Relaxed structures: P-4m2 CdZnTe2(112) [zincblende (110)] on I-42d AgAlSe2(101)

2 cells of CdZnTe2(112) on 3 of AgAlSe2(101), with [20-1] along [1-3-1]; the film is strained by +0.2% and −1.0% in the plane and +0.5% along its normal. The learned potential PET-MAD placed the film on the substrate, for up to three pairs of terminations. DFT then relaxed up to 6 Å on each side of the interface, with the rest of the substrate held and the rest of the film rigid, and the same atoms of each slab alone.

The interface (24 Ag, 24 Al, 20 Cd, 48 Se, 40 Te and 20 Zn atoms), relaxed in r2SCAN+rVV10:
176
Lattice="8.9642 6.2045 0 -8.9642 6.2045 0 0 0 56" pbc="T T F"
Se -2.108 2.917 7.042
Se 3.868 2.917 7.042
Se 0.88 9.122 7.042
Ag -0.241 1.438 7.638
Ag -3.229 7.642 7.638
Ag 2.747 7.642 7.638
Ag -0.334 4.197 8.415
Ag 5.642 4.197 8.415
Ag 2.654 10.402 8.415
Se -7.333 6.631 8.902
Se -1.357 6.631 8.902
Se 4.619 6.631 8.902
Al -2.907 2.38 9.186
Al 3.069 2.38 9.186
Al 0.081 8.584 9.186
Se -4.24 4.245 9.965
Se 1.736 4.245 9.965
Se -1.252 10.45 9.965
Al -2.987 6.187 10.609
Al 2.989 6.187 10.609
Al 0.001 12.392 10.609
Se -1.502 1.778 11.064
Se -4.49 7.982 11.064
Se 1.486 7.982 11.064
Ag 0 3.775 11.91
Ag -2.988 9.979 11.91
Ag 2.988 9.979 11.91
Se -7.688 5.686 12.565
Se -1.712 5.686 12.565
Se 4.264 5.686 12.565
Ag -5.976 7.597 13.219
Ag 0 7.597 13.219
Ag 5.976 7.597 13.219
Se -4.482 3.408 14.065
Se 1.494 3.408 14.065
Se -1.494 9.613 14.065
Al -2.988 5.214 14.529
Al 2.988 5.214 14.529
Al 0 11.418 14.529
Se -1.276 0.92 15.183
Se -4.264 7.125 15.183
Se 1.712 7.125 15.183
Al 0 2.831 15.838
Al -2.988 9.036 15.838
Al 2.988 9.036 15.838
Se -1.494 4.637 16.302
Se 4.482 4.637 16.302
Se 1.494 10.842 16.302
Ag -5.976 6.653 17.147
Ag 0 6.653 17.147
Ag 5.976 6.653 17.147
Se 1.276 2.359 17.802
Se -1.712 8.564 17.802
Se 4.264 8.564 17.802
Ag -2.988 4.27 18.457
Ag 2.988 4.27 18.457
Ag 0 10.475 18.457
Se -4.482 6.286 19.302
Se 1.494 6.286 19.302
Se 7.47 6.286 19.302
Al 0 1.887 19.766
Al -2.988 8.092 19.766
Al 2.988 8.092 19.766
Se -1.276 3.798 20.421
Se 4.7 3.798 20.421
Se 1.712 10.003 20.421
Al -5.976 5.709 21.076
Al 0 5.709 21.076
Al 5.976 5.709 21.076
Se 1.494 1.311 21.539
Se -1.494 7.515 21.539
Se 4.482 7.515 21.539
Ag 3.014 3.29 22.391
Ag -3.019 3.35 22.375
Ag 0.248 9.354 22.552
Se 7.313 5.082 22.959
Se 1.38 5.306 22.974
Se -4.813 5.153 23.082
Ag -3.309 7.244 23.434
Ag 0.046 0.739 23.701
Ag 3.002 7.262 23.758
Se -1.277 2.969 24.319
Se -4.521 9.268 24.609
Al -0.008 4.938 24.871
Se 1.483 9.104 24.893
Al 6.065 4.841 24.97
Al -5.951 4.744 25.157
Se -1.516 6.692 25.317
Se 4.853 6.769 25.643
Se -7.291 6.668 25.801
Al -2.704 2.457 26.114
Al 2.85 2.606 26.301
Al -0.439 8.562 26.318
Se -4.204 4.248 26.736
Se 1.392 4.442 26.745
Se -1.532 10.586 26.816
Te -1.212 1.756 28.286
Cd -3.214 6.193 28.276
Zn -7.818 6.588 28.309
Cd 5.417 6.374 28.601
Te 3.084 7.867 28.59
Te -0.743 7.419 28.73
Te -5.462 7.934 28.684
Zn 1.453 5.918 28.837
Te 1.182 11.078 30.392
Cd -1.304 3.154 30.749
Cd -1.038 9.399 30.708
Zn 3.282 9.353 30.686
Te 5.562 4.712 30.848
Te -3.552 4.766 30.78
Zn 3.488 3.132 30.95
Te 1.216 4.416 30.904
Cd -7.915 6.203 32.902
Te 3.398 7.839 32.882
Zn -3.335 6.221 32.972
Cd 1.091 6.273 33.002
Zn 5.546 6.274 32.996
Te -5.519 7.697 32.974
Te -1.265 1.587 33.075
Te -1.228 7.838 33.059
Te -3.328 4.7 35.13
Te 5.636 4.7 35.13
Zn -1.182 3.149 35.224
Cd 3.3 3.149 35.224
Zn -1.182 9.354 35.224
Cd 3.3 9.354 35.224
Te 0.964 4.7 35.317
Te 0.964 10.905 35.317
Te -1.128 1.598 37.376
Te -1.128 7.802 37.376
Zn -7.946 6.251 37.469
Cd -3.464 6.251 37.469
Zn 1.018 6.251 37.469
Cd 5.5 6.251 37.469
Te -5.8 7.802 37.562
Te 3.165 7.802 37.562
Te 1.072 4.7 39.621
Te 1.072 10.905 39.621
Cd -1.264 3.149 39.715
Zn 3.219 3.149 39.715
Cd -1.264 9.354 39.715
Zn 3.219 9.354 39.715
Te -3.599 4.7 39.808
Te 5.365 4.7 39.808
Te -5.692 7.802 41.867
Te 3.272 7.802 41.867
Cd -8.027 6.251 41.96
Zn -3.545 6.251 41.96
Cd 0.937 6.251 41.96
Zn 5.419 6.251 41.96
Te -1.399 1.598 42.053
Te -1.399 7.802 42.053
Te -3.491 4.7 44.112
Te 5.473 4.7 44.112
Zn -1.345 3.149 44.206
Cd 3.137 3.149 44.206
Zn -1.345 9.354 44.206
Cd 3.137 9.354 44.206
Te 0.802 4.705 44.319
Te 0.802 10.909 44.319
Te -1.308 1.552 46.316
Te -1.308 7.757 46.316
Zn -8.116 6.226 46.516
Cd -3.632 6.166 46.548
Zn 0.848 6.226 46.516
Cd 5.332 6.166 46.548
Te -5.956 7.772 46.509
Te 3.008 7.772 46.509
Zn 3.034 3.593 48.117
Zn 3.034 9.797 48.117
Cd -1.392 3.61 48.157
Cd -1.392 9.814 48.157
Te 0.943 4.945 48.809
Te 0.943 11.15 48.809
Te -3.778 4.741 48.97
Te 5.187 4.741 48.97

The strained slab of P-4m2 CdZnTe2(112) [zincblende (110)] alone (20 Cd, 40 Te and 20 Zn atoms), relaxed in r2SCAN+rVV10:
80
Lattice="8.9642 6.2045 0 -8.9642 6.2045 0 0 0 34.56" pbc="T T F"
Te -0.966 1.648 6.898
Te -0.966 7.851 6.901
Te -5.694 8.081 7.08
Te 3.272 8.082 7.081
Cd -3.361 6.744 7.728
Cd 5.604 6.744 7.729
Zn -7.782 6.719 7.775
Zn 1.183 6.72 7.776
Cd -1.108 3.115 9.287
Cd -1.108 9.32 9.288
Zn 3.374 3.148 9.374
Te 1.215 4.703 9.396
Zn 3.373 9.353 9.375
Te 1.216 10.909 9.397
Te -3.438 4.683 9.569
Te 5.526 4.684 9.569
Te -5.539 7.814 11.562
Te 3.426 7.814 11.563
Te -1.253 1.64 11.727
Cd -7.888 6.284 11.719
Zn -3.381 6.265 11.704
Cd 1.077 6.283 11.72
Zn 5.583 6.265 11.704
Te -1.252 7.844 11.727
Te -3.338 4.696 13.822
Te 5.626 4.696 13.822
Zn -1.192 3.145 13.915
Cd 3.29 3.145 13.915
Zn -1.192 9.35 13.915
Cd 3.29 9.35 13.915
Te 0.955 4.696 14.008
Te 0.955 10.901 14.008
Te -1.138 1.594 16.067
Te -1.138 7.798 16.067
Zn -7.956 6.247 16.16
Cd -3.474 6.247 16.16
Zn 1.008 6.247 16.16
Cd 5.49 6.247 16.16
Te -5.809 7.798 16.254
Te 3.155 7.798 16.254
Te 1.062 4.696 18.313
Te 1.062 10.901 18.313
Cd -1.273 3.145 18.406
Zn 3.209 3.145 18.406
Cd -1.273 9.35 18.406
Zn 3.209 9.35 18.406
Te -3.609 4.696 18.499
Te 5.355 4.696 18.499
Te -5.702 7.798 20.558
Te 3.263 7.798 20.558
Te -1.409 1.594 20.745
Cd -8.037 6.247 20.651
Zn -3.555 6.247 20.651
Cd 0.927 6.247 20.651
Zn 5.409 6.247 20.651
Te -1.409 7.798 20.745
Te -3.501 4.696 22.804
Te 5.463 4.696 22.804
Zn -1.355 3.145 22.897
Cd 3.127 3.145 22.897
Zn -1.355 9.35 22.897
Cd 3.127 9.35 22.897
Te 0.792 4.701 23.011
Te 0.792 10.905 23.011
Te -1.318 1.549 25.008
Te -1.318 7.753 25.008
Zn -8.126 6.222 25.207
Cd -3.642 6.162 25.239
Zn 0.839 6.222 25.207
Cd 5.323 6.162 25.239
Te -5.966 7.768 25.201
Te 2.998 7.768 25.201
Cd -1.402 3.606 26.849
Zn 3.024 3.589 26.808
Cd -1.402 9.81 26.849
Zn 3.024 9.793 26.808
Te 0.933 4.941 27.5
Te 0.933 11.146 27.5
Te -3.787 4.737 27.662
Te 5.177 4.737 27.662

The interface (24 Ag, 24 Al, 20 Cd, 48 Se, 40 Te and 20 Zn atoms), relaxed in r2SCAN+rVV10:
176
Lattice="8.9642 6.2045 0 -8.9642 6.2045 0 0 0 56" pbc="T T F"
Se -7.383 6.733 7.019
Se -1.407 6.733 7.019
Se 4.569 6.733 7.019
Se -4.319 4.367 7.843
Se 1.657 4.367 7.843
Se -1.331 10.572 7.843
Al 2.615 2.254 8.127
Al -0.373 8.458 8.127
Al 5.603 8.458 8.127
Al -2.96 6.144 8.679
Al 3.016 6.144 8.679
Al 0.028 12.348 8.679
Se -1.349 1.885 9.266
Se -4.338 8.09 9.266
Se 1.639 8.09 9.266
Ag 0.173 3.979 9.971
Ag -2.815 10.183 9.971
Ag 3.161 10.183 9.971
Se -7.697 5.691 10.698
Se -1.721 5.691 10.698
Se 4.255 5.691 10.698
Ag -5.964 7.609 11.285
Ag 0.012 7.609 11.285
Ag 5.988 7.609 11.285
Se -4.482 3.408 12.188
Se 1.494 3.408 12.188
Se -1.494 9.613 12.188
Al -2.988 5.214 12.652
Al 2.988 5.214 12.652
Al 0 11.418 12.652
Se -1.276 0.92 13.307
Se -4.264 7.125 13.307
Se 1.712 7.125 13.307
Al 0 2.831 13.962
Al -2.988 9.036 13.962
Al 2.988 9.036 13.962
Se -1.494 4.637 14.425
Se 4.482 4.637 14.425
Se 1.494 10.842 14.425
Ag -5.976 6.653 15.271
Ag 0 6.653 15.271
Ag 5.976 6.653 15.271
Se 1.276 2.359 15.926
Se -1.712 8.564 15.926
Se 4.264 8.564 15.926
Ag -2.988 4.27 16.58
Ag 2.988 4.27 16.58
Ag 0 10.475 16.58
Se -4.482 6.286 17.426
Se 1.494 6.286 17.426
Se 7.47 6.286 17.426
Al 0 1.887 17.89
Al -2.988 8.092 17.89
Al 2.988 8.092 17.89
Se -1.276 3.798 18.544
Se 4.7 3.798 18.544
Se 1.712 10.003 18.544
Al -5.976 5.709 19.199
Al 0 5.709 19.199
Al 5.976 5.709 19.199
Se 1.494 1.311 19.663
Se -1.494 7.515 19.663
Se 4.482 7.515 19.663
Ag -2.988 3.326 20.508
Ag 2.988 3.326 20.508
Ag 0 9.531 20.508
Se -4.7 5.237 21.163
Se 1.276 5.237 21.163
Se 7.252 5.237 21.163
Ag -2.964 7.136 21.849
Ag 3.003 7.126 21.814
Ag 0.163 0.822 21.932
Se -1.435 2.844 22.637
Se 1.529 9.165 22.577
Se -4.556 9.1 22.67
Al -5.914 4.709 23.139
Al 0.04 4.668 23.125
Al 5.959 4.681 23.079
Se -1.225 6.603 23.772
Se 4.712 6.619 23.761
Se -7.206 6.557 24.067
Al 0.009 8.587 24.343
Al -2.945 2.318 24.433
Al 3.096 2.309 24.608
Se -4.341 4.209 24.848
Se -1.508 10.365 24.821
Se 1.475 4.098 24.979
Ag 3.016 6.185 25.671
Ag -2.774 6.158 25.86
Ag 8.805 6.197 25.949
Se 1.44 8.326 26.176
Ag 2.251 10.791 26.212
Se -4.277 8.347 26.353
Se -1.913 1.888 26.531
Ag -0.649 4.192 26.55
Ag 5.26 4.676 26.736
Te -1.588 5.808 28.532
Te 3.351 5.991 28.462
Zn 5.754 7.143 28.512
Zn -3.922 7.26 28.537
Cd 0.736 7.356 28.488
Te -5.927 5.638 28.578
Te -1.426 11.361 28.579
Cd 0.646 0.74 28.936
Te -3.445 2.596 30.598
Cd 3.163 4.232 30.63
Zn -1.444 4.268 30.727
Te -3.58 8.759 30.684
Te 0.742 2.741 30.815
Cd 3.099 10.207 30.821
Te 0.767 8.691 30.942
Zn -1.371 10.22 30.917
Te -1.354 5.713 32.931
Te 7.644 5.717 32.927
Zn 0.825 1.09 32.956
Cd -3.718 7.221 33.017
Cd 5.305 7.277 32.961
Te -6.028 5.666 33.088
Te 3.007 5.654 33.075
Zn 0.851 7.161 33.066
Te 0.891 2.584 35.149
Te 0.891 8.789 35.149
Zn -5.927 4.135 35.242
Cd -1.445 4.135 35.242
Zn 3.037 4.135 35.242
Cd -1.445 10.34 35.242
Te -3.781 8.789 35.335
Te 5.184 8.789 35.335
Te -5.873 5.686 37.395
Te 3.091 5.686 37.395
Cd 0.755 1.033 37.488
Zn -3.727 7.237 37.488
Cd 0.755 7.238 37.488
Zn 5.237 7.237 37.488
Te -1.58 5.686 37.581
Te 7.384 5.686 37.581
Te -3.673 2.584 39.64
Te -3.673 8.789 39.64
Zn -1.526 4.135 39.733
Cd 2.956 4.135 39.733
Zn -1.526 10.34 39.733
Cd 2.956 10.34 39.733
Te 0.62 2.584 39.826
Te 0.62 8.789 39.826
Te -1.472 5.686 41.886
Te 7.492 5.686 41.886
Zn 0.674 1.033 41.979
Cd -3.808 7.238 41.979
Zn 0.674 7.237 41.979
Cd 5.156 7.237 41.979
Te -6.144 5.686 42.072
Te 2.82 5.686 42.072
Te 0.728 2.584 44.131
Te 0.728 8.789 44.131
Cd -1.608 4.135 44.224
Zn 2.874 4.135 44.224
Cd -1.608 10.34 44.224
Zn 2.874 10.34 44.224
Te -3.943 8.784 44.338
Te 5.021 8.784 44.338
Te -6.053 5.732 46.335
Te 2.911 5.732 46.335
Te -1.737 5.717 46.528
Te 7.227 5.717 46.528
Zn -3.897 7.263 46.535
Zn 5.068 7.263 46.535
Cd 0.587 1.118 46.567
Cd 0.588 7.323 46.567
Zn -1.711 3.692 48.136
Zn -1.711 9.896 48.136
Cd 2.827 3.675 48.176
Cd 2.827 9.879 48.176
Te -3.802 8.543 48.828
Te 5.162 8.543 48.828
Te 0.442 2.544 48.989
Te 0.442 8.748 48.989
